Relaxed surfaces of Co2Be (I4/mcm)

Miller indices refer to the conventional cell with roughly a = 5.2 Å, c = 4.2 Å. A slab's termination, or an adsorbate's site, needn't be the most stable one. Unless it was free, the lattice is the bulk crystal's, which may come from another functional.

A (211) slab (12 Be and 24 Co atoms, net moment 38.5 μB), relaxed in r2SCAN:
36
Lattice="4.2287 0 0 -1.0741 6.5957 0 0 0 25.1934" pbc="T T F"
Be 1.655 4.4 6.922
Co 0.538 0.63 7.301
Co 2.589 2.39 7.592
Co -0.524 4.803 7.639
Be 0.464 2.826 7.764
Co 1.557 6.376 7.863
Be 3.74 1.307 9.063
Co 1.611 4.278 9.168
Co 1.588 1.696 9.597
Co -0.549 5.988 9.571
Co 3.667 3.368 9.814
Be 1.563 6.367 10.063
Be 0.554 4.829 11.079
Co 3.758 1.247 11.271
Co 1.592 2.938 11.533
Co 2.65 5.218 11.643
Co 1.54 0.306 11.903
Be -0.526 3.308 12.06
Be 2.651 1.801 13.134
Co 0.586 4.803 13.29
Co 2.63 6.487 13.55
Co 0.533 2.171 13.66
Co 2.596 3.862 13.922
Be 1.572 0.28 14.114
Be -0.511 5.338 15.13
Co 2.687 1.741 15.379
Co 0.538 3.413 15.596
Co 1.601 5.717 15.622
Co 0.514 0.831 16.025
Be 2.614 3.802 16.13
Co -0.506 5.328 17.331
Be 1.662 2.283 17.43
Co 2.65 0.306 17.555
Co 3.766 2.719 17.601
Co 1.588 4.478 17.893
Be 0.471 0.709 18.271

A (112) slab (12 Be and 24 Co atoms, net moment 38.4 μB), relaxed in r2SCAN:
36
Lattice="4.2287 0 0 0 7.3308 0 0 0 24.3095" pbc="T T F"
Co 0.358 1.833 7.278
Be 1.659 3.686 7.388
Be 1.659 7.31 7.388
Co 3.77 4.303 7.71
Co 3.77 6.693 7.71
Co 2.564 1.833 8.226
Co 1.48 5.498 8.708
Co 0.514 0.66 9.41
Co 0.514 3.005 9.41
Be 2.591 3.706 9.392
Be 2.591 7.29 9.392
Co 3.734 5.498 9.999
Co 2.545 1.833 10.668
Be 3.676 0.007 11.233
Be 3.676 3.658 11.233
Co 1.573 4.351 11.247
Co 1.573 6.645 11.247
Co 0.56 1.833 11.833
Co 3.623 5.498 12.477
Co 2.611 0.686 13.063
Co 2.611 2.98 13.063
Be 0.508 3.673 13.076
Be 0.508 7.324 13.076
Co 1.638 5.498 13.641
Co 0.449 1.833 14.311
Be 1.592 0.04 14.918
Be 1.592 3.625 14.918
Co 3.669 4.326 14.899
Co 3.669 6.67 14.899
Co 2.703 1.833 15.601
Co 1.619 5.498 16.083
Co 0.414 0.638 16.599
Co 0.414 3.028 16.599
Be 2.524 0.021 16.921
Be 2.524 3.644 16.921
Co 3.826 5.498 17.032

A (110) slab (12 Be and 24 Co atoms, net moment 38.6 μB), relaxed in r2SCAN with the first 14 atoms held:
36
Lattice="4.2287 0 0 -0.0226 7.3112 0 0 0 25.0162" pbc="T T F"
Co 3.692 2.742 10.675
Co 1.566 6.397 10.675
Be 0.526 0.914 11.355
Be 1.577 2.742 11.355
Be 2.629 4.569 11.355
Be 3.68 6.397 11.355
Co 2.64 0.914 12.034
Co 0.514 4.569 12.034
Co 0.463 2.166 13.187
Co 2.692 3.317 13.187
Co 2.566 5.822 13.187
Co 0.566 6.973 13.187
Co 2.64 0.914 14.341
Co 0.514 4.569 14.341
Co 2.639 0.914 7.325
Be 0.524 0.916 7.525
Be 1.409 2.816 7.588
Be 3.847 6.328 7.585
Be 2.636 4.567 7.658
Co 3.575 2.719 8.398
Co 1.681 6.416 8.392
Co 3.686 0.325 9.495
Co 1.591 1.501 9.494
Co 1.525 3.98 9.483
Co 3.737 5.162 9.484
Be 0.499 0.949 15.034
Be 1.581 2.736 15.049
Be 2.656 4.537 15.024
Be 3.684 6.402 14.981
Co 1.57 6.404 15.649
Co 3.699 2.74 15.997
Co 1.564 3.999 16.839
Co 3.755 5.192 16.831
Co 3.672 0.226 16.855
Co 1.601 1.494 16.858
Co 1.615 6.353 17.855

A (332) slab (20 Be and 40 Co atoms, net moment 62.8 μB), relaxed in r2SCAN:
60
Lattice="7.3112 0 0 0 7.3308 0 0 0 23.6525" pbc="T T F"
Be 4.503 0.112 6.931
Be 4.503 3.553 6.931
Co 1.042 4.345 7.181
Co 5.755 5.498 7.192
Co 1.042 6.651 7.181
Co 3.344 5.498 7.267
Be 6.425 0.174 7.909
Be 6.425 3.491 7.909
Co 0.594 1.833 7.977
Co 2.766 0.652 8.146
Co 2.766 3.013 8.146
Co 5.045 1.833 8.23
Co 4.596 4.303 9.129
Co 4.596 6.693 9.129
Be 0.884 0.028 9.188
Be 0.884 3.637 9.188
Co 2.167 5.498 9.21
Co 6.978 5.498 9.154
Co 6.362 0.672 10.203
Co 6.362 2.993 10.203
Be 2.726 0.024 10.259
Co 3.971 1.833 10.273
Be 2.726 3.642 10.259
Co 1.428 1.833 10.352
Co 5.838 5.498 11.175
Be 4.559 3.68 11.307
Co 0.883 4.34 11.273
Co 3.321 5.498 11.342
Co 0.883 6.656 11.273
Be 4.559 7.316 11.307
Be 6.362 0.015 12.345
Co 0.289 1.833 12.311
Be 6.362 3.65 12.345
Co 2.727 0.675 12.379
Co 2.727 2.991 12.379
Co 5.083 1.833 12.478
Co 2.182 5.498 13.301
Be 0.884 3.689 13.393
Co 4.559 4.338 13.449
Co 6.95 5.498 13.38
Co 4.559 6.659 13.449
Be 0.884 7.307 13.393
Co 1.443 1.833 14.442
Co 6.325 0.638 14.524
Co 3.943 1.833 14.498
Co 6.325 3.028 14.524
Be 2.726 3.693 14.465
Be 2.726 7.303 14.465
Co 5.876 5.498 15.422
Co 0.844 4.318 15.506
Co 0.844 6.679 15.506
Be 4.497 3.839 15.744
Co 3.016 5.498 15.675
Be 4.497 7.157 15.744
Co 0.266 1.833 16.386
Co 2.568 0.68 16.472
Co 5.166 1.833 16.461
Co 2.568 2.985 16.472
Be 6.418 3.778 16.721
Be 6.418 7.218 16.721

A (101) slab (8 Be and 16 Co atoms, net moment 25.6 μB), relaxed in r2SCAN:
24
Lattice="4.2287 0 0 -1.0515 4.0958 0 0 0 26.076" pbc="T T F"
Co 0.768 1.775 7.174
Be -0.561 3.591 7.164
Co 2.65 0.218 7.621
Co 2.671 2.301 8.661
Be 0.541 2.93 8.935
Co 0.426 0.667 9.212
Co 2.689 0.148 10.315
Be 1.564 2.038 10.57
Co -0.535 2.677 10.875
Co 0.526 0.63 11.929
Be 2.644 1.253 12.213
Co 1.512 3.138 12.519
Co -0.483 2.625 13.557
Be 3.665 0.413 13.863
Co 1.554 1.037 14.147
Co 1.564 3.086 15.202
Be -0.535 3.724 15.506
Co 3.62 1.519 15.761
Co 1.654 1 16.864
Be 0.487 2.832 17.141
Co 2.587 3.461 17.415
Co 3.659 1.449 18.455
Be 1.59 2.171 18.912
Co 0.261 3.987 18.902

A (001) slab (10 Be and 20 Co atoms, net moment 32 μB), relaxed in r2SCAN with the first 12 atoms held:
30
Lattice="5.1837 0 0 0 5.1837 0 0 0 23.5091" pbc="T T F"
Co 1.776 0.816 10.173
Co 4.368 1.776 10.173
Co 0.816 3.408 10.173
Co 3.408 4.368 10.173
Be 0 0 11.227
Be 2.592 2.592 11.227
Co 3.408 0.816 12.282
Co 0.816 1.776 12.282
Co 4.368 3.408 12.282
Co 1.776 4.368 12.282
Be 0 0 13.336
Be 2.592 2.592 13.336
Be 0 0 7.013
Be 2.592 2.592 7.013
Co 3.423 0.831 8.093
Co 0.831 1.76 8.093
Co 4.352 3.423 8.093
Co 1.76 4.352 8.093
Be 0 0 9.099
Be 2.592 2.592 9.099
Co 1.779 0.813 14.406
Co 4.37 1.779 14.406
Co 0.813 3.405 14.406
Co 3.405 4.37 14.406
Be 0 0 15.467
Be 2.592 2.592 15.467
Co 3.417 0.825 16.423
Co 0.825 1.767 16.423
Co 4.359 3.417 16.423
Co 1.767 4.359 16.423

A (111) slab (32 Be and 64 Co atoms, net moment 102.3 μB), relaxed in r2SCAN:
96
Lattice="7.3308 0 0 0 11.1752 0 0 0 25.0861" pbc="T T F"
Co 0.651 7.814 7.177
Co 3.015 7.814 7.177
Be 0.055 5.645 7.505
Be 3.61 5.645 7.505
Be 3.773 11.066 7.547
Be 7.224 11.066 7.547
Co 1.833 9.938 7.674
Co 5.498 4.478 7.802
Co 5.498 6.949 7.872
Co 1.833 1.123 8.022
Co 0.647 3.648 8.409
Co 3.018 3.648 8.409
Co 4.341 9.176 8.501
Co 6.655 9.176 8.501
Co 1.833 5.818 8.822
Co 5.498 0.201 8.929
Be 3.805 1.596 8.852
Be 7.191 1.596 8.852
Be 0.034 7.132 9.087
Be 3.631 7.132 9.087
Co 5.498 2.82 9.348
Co 1.833 8.379 9.343
Co 4.311 5.166 9.756
Co 6.685 5.166 9.756
Co 0.643 10.78 9.751
Co 3.022 10.78 9.751
Co 1.833 1.898 10.212
Co 5.498 7.473 10.292
Be 0.036 3.136 10.427
Be 3.629 3.136 10.427
Be 0.001 8.725 10.525
Be 3.664 8.725 10.525
Co 1.833 4.396 10.676
Co 5.498 9.946 10.725
Co 4.338 1.155 11.101
Co 6.658 1.155 11.101
Co 0.68 6.742 11.161
Co 2.986 6.742 11.161
Co 5.498 3.494 11.656
Co 1.833 9.102 11.71
Be 3.672 4.741 11.856
Be 7.324 4.741 11.856
Be 0.001 10.341 11.879
Be 3.664 10.341 11.879
Co 1.833 0.41 11.989
Co 5.498 5.988 12.04
Co 0.68 2.751 12.501
Co 2.985 2.751 12.501
Co 4.346 8.356 12.585
Co 6.651 8.356 12.585
Co 1.833 5.119 13.046
Co 5.498 10.697 13.097
Be 3.667 0.766 13.207
Be 7.33 0.766 13.207
Be 0.007 6.365 13.23
Be 3.658 6.365 13.23
Co 5.498 2.004 13.377
Co 1.833 7.613 13.43
Co 4.345 4.364 13.925
Co 6.651 4.364 13.925
Co 0.673 9.952 13.985
Co 2.993 9.952 13.985
Co 1.833 1.161 14.362
Co 5.498 6.711 14.411
Be 3.667 2.381 14.561
Be 7.329 2.381 14.561
Be 3.702 7.971 14.66
Be 7.294 7.971 14.66
Co 1.833 3.634 14.794
Co 5.498 9.209 14.874
Co 4.309 0.326 15.335
Co 6.687 0.326 15.335
Co 0.645 5.94 15.33
Co 3.02 5.94 15.33
Co 5.498 2.728 15.743
Co 1.833 8.287 15.739
Be 3.699 3.975 15.999
Be 7.297 3.975 15.999
Be 0.14 9.511 16.234
Be 3.526 9.511 16.234
Co 1.833 10.906 16.157
Co 5.498 5.289 16.264
Co 0.676 1.931 16.585
Co 2.99 1.931 16.585
Co 4.313 7.459 16.677
Co 6.684 7.459 16.677
Co 5.498 9.984 17.064
Co 1.833 4.157 17.214
Co 1.833 6.629 17.285
Co 5.498 1.169 17.412
Be 0.107 0.041 17.539
Be 3.558 0.041 17.539
Be 3.721 5.462 17.582
Be 7.275 5.462 17.582
Co 4.316 3.293 17.909
Co 6.68 3.293 17.909

A (312) slab (16 Be and 32 Co atoms, net moment 51.4 μB), relaxed in r2SCAN:
48
Lattice="4.2287 0 0 -0.0226 10.3535 0 0 0 24.0383" pbc="T T F"
Co 2.556 2.578 7.198
Co 0.535 1.017 7.252
Be 0.426 3.278 7.343
Be 2.698 8.47 7.374
Co 2.638 0.215 7.954
Co 0.524 9.016 8.004
Co 1.649 4.845 8.398
Co 3.651 6.63 8.382
Be 1.525 7.099 8.526
Be 3.739 1.974 8.856
Co 3.687 4.145 9.144
Co 1.592 2.471 9.289
Co 2.662 8.792 9.611
Co 0.53 0.192 9.684
Be 0.571 5.845 10.046
Be 2.644 0.661 10.11
Co 0.492 8.032 10.419
Co 2.642 6.332 10.503
Co 1.586 4.07 10.939
Co 3.762 2.351 11.01
Be 3.691 4.546 11.337
Be 1.597 9.726 11.412
Co 1.542 1.552 11.812
Co 3.694 10.218 11.89
Co 2.637 7.935 12.149
Co 0.584 6.248 12.226
Be 0.506 8.427 12.626
Be 2.663 3.253 12.701
Co 2.592 5.448 13.028
Co 0.539 3.73 13.1
Co 3.712 1.468 13.535
Co 1.611 10.121 13.619
Be 3.711 7.138 13.928
Be 1.555 1.955 13.992
Co 1.596 7.607 14.355
Co 3.67 9.361 14.428
Co 0.533 5.329 14.75
Co 2.667 3.655 14.894
Be 2.616 5.826 15.183
Be 0.601 0.701 15.513
Co 0.477 2.955 15.64
Co 2.703 1.17 15.656
Co 1.579 9.137 16.035
Co 3.716 7.585 16.085
Be 1.7 4.522 16.696
Be 3.634 9.684 16.664
Co 3.799 5.222 16.84
Co 1.591 6.783 16.786

A (310) slab (14 Be and 28 Co atoms, net moment 45.5 μB), relaxed in r2SCAN:
42
Lattice="4.2174 0 0 -2.1087 8.1961 0 0 0 24.4627" pbc="T T F"
Be 1.034 1.607 7.139
Be 3.184 1.607 7.139
Co 2.109 5.094 7.141
Co 2.109 7.729 7.23
Co 0 3.59 7.621
Co 0 6.286 7.687
Co 2.109 0.257 8.56
Co 2.109 2.913 8.599
Be -1.053 4.888 9.038
Be 1.053 4.888 9.038
Co 0 1.412 9.151
Co 2.109 6.822 9.257
Co 0 3.447 10.307
Co 0 6.231 10.47
Be 1.064 0.007 10.557
Be 3.153 0.007 10.557
Co 2.109 1.954 10.746
Co 2.109 4.726 10.948
Co 2.109 6.786 11.948
Co 0 1.355 11.953
Be 1.062 3.278 12.231
Be 3.155 3.278 12.231
Co 0 5.202 12.51
Co 0 7.967 12.515
Co 2.109 1.831 13.514
Co 2.109 4.603 13.717
Be -1.064 6.549 13.906
Be 1.064 6.549 13.906
Co 0 0.326 13.993
Co 0 3.11 14.156
Co 0 7.931 15.206
Co 0 5.145 15.312
Be 1.053 1.669 15.424
Be 3.164 1.669 15.424
Co 2.109 3.644 15.863
Co 2.109 6.3 15.903
Co 0 0.271 16.775
Co 0 2.967 16.842
Co 0 7.024 17.233
Co 2.109 1.463 17.322
Be -1.034 4.95 17.324
Be 1.034 4.95 17.324

A (321) slab (16 Be and 32 Co atoms, net moment 51.2 μB), relaxed in r2SCAN with the first 18 atoms held:
48
Lattice="4.2287 0 0 1.0289 9.8466 0 0 0 24.7803" pbc="T T F"
Co 4.743 7.223 10.916
Be 1.577 5.274 10.966
Co 3.766 0.036 11.092
Co 2.566 8.815 11.521
Be 0.526 3.577 11.647
Co 1.589 1.628 11.697
Be 3.703 1.881 12.327
Co 2.64 3.83 12.277
Co 2.692 6.49 12.453
Co 4.692 5.422 12.881
Be 2.651 0.184 13.007
Co 4.743 8.082 13.058
Co 0.537 0.437 13.638
Be 2.629 8.334 13.688
Co 0.589 3.097 13.814
Co 2.589 2.029 14.242
Co 2.64 4.689 14.418
Be 1.577 6.638 14.368
Co 0.644 0.28 7.198
Be 1.62 3.978 7.457
Co 3.696 9.11 7.522
Co 2.564 1.906 7.752
Be 0.445 2.313 8.034
Co 3.666 4.247 8.253
Co 3.704 6.798 8.395
Co 1.524 5.713 8.788
Co 1.551 8.275 8.759
Be 3.724 0.508 8.961
Co 1.57 0.775 9.554
Be 3.675 8.65 9.61
Co 1.606 3.435 9.658
Co 3.646 2.389 10.124
Be 2.61 6.979 10.277
Co 3.692 5.041 10.374
Co 3.696 6.897 14.918
Be 4.709 4.939 15.005
Co 3.697 9.571 15.191
Co 1.553 8.458 15.633
Co 0.536 1.242 15.81
Be 3.76 3.194 15.864
Co 1.628 3.593 16.213
Co 1.6 6.138 16.494
Be 2.585 1.589 16.567
Co 3.692 5.186 16.885
Co 3.72 7.638 17.062
Be 2.642 9.656 17.307
Co 4.762 9.682 17.392
Be 1.636 7.804 17.872
